Relaxed crystal structures

AgAuTe4 (P2/c), relaxed in PBE:
{"group": "P2/c", "cell": {"a": 9.059, "b": 4.576, "c": 10.279, "beta": 123.98}, "sites": [["Ag", "2e", 0, 0.0179, 0.25], ["Au", "2b", 0.5, 0.5, 0], ["Te", "4g", 0.2033, 0.4678, 0.2055], ["Te", "4g", 0.3064, 0.101, 0.0447]]}

KAgTe (P63/mmc), relaxed in PBE:
{"group": "P6_3/mmc", "cell": {"a": 4.821, "c": 9.884}, "sites": [["K", "2a", 0, 0, 0], ["Ag", "2c", "1/3", "2/3", 0.25], ["Te", "2d", "1/3", "2/3", 0.75]]}

RbAgTe (P63/mmc), relaxed in PBE:
{"group": "P6_3/mmc", "cell": {"a": 4.845, "c": 10.573}, "sites": [["Rb", "2a", 0, 0, 0], ["Ag", "2c", "1/3", "2/3", 0.25], ["Te", "2d", "1/3", "2/3", 0.75]]}

CsAgTe (P63/mmc), relaxed in PBE:
{"group": "P6_3/mmc", "cell": {"a": 4.872, "c": 11.35}, "sites": [["Cs", "2a", 0, 0, 0], ["Ag", "2c", "1/3", "2/3", 0.25], ["Te", "2d", "1/3", "2/3", 0.75]]}
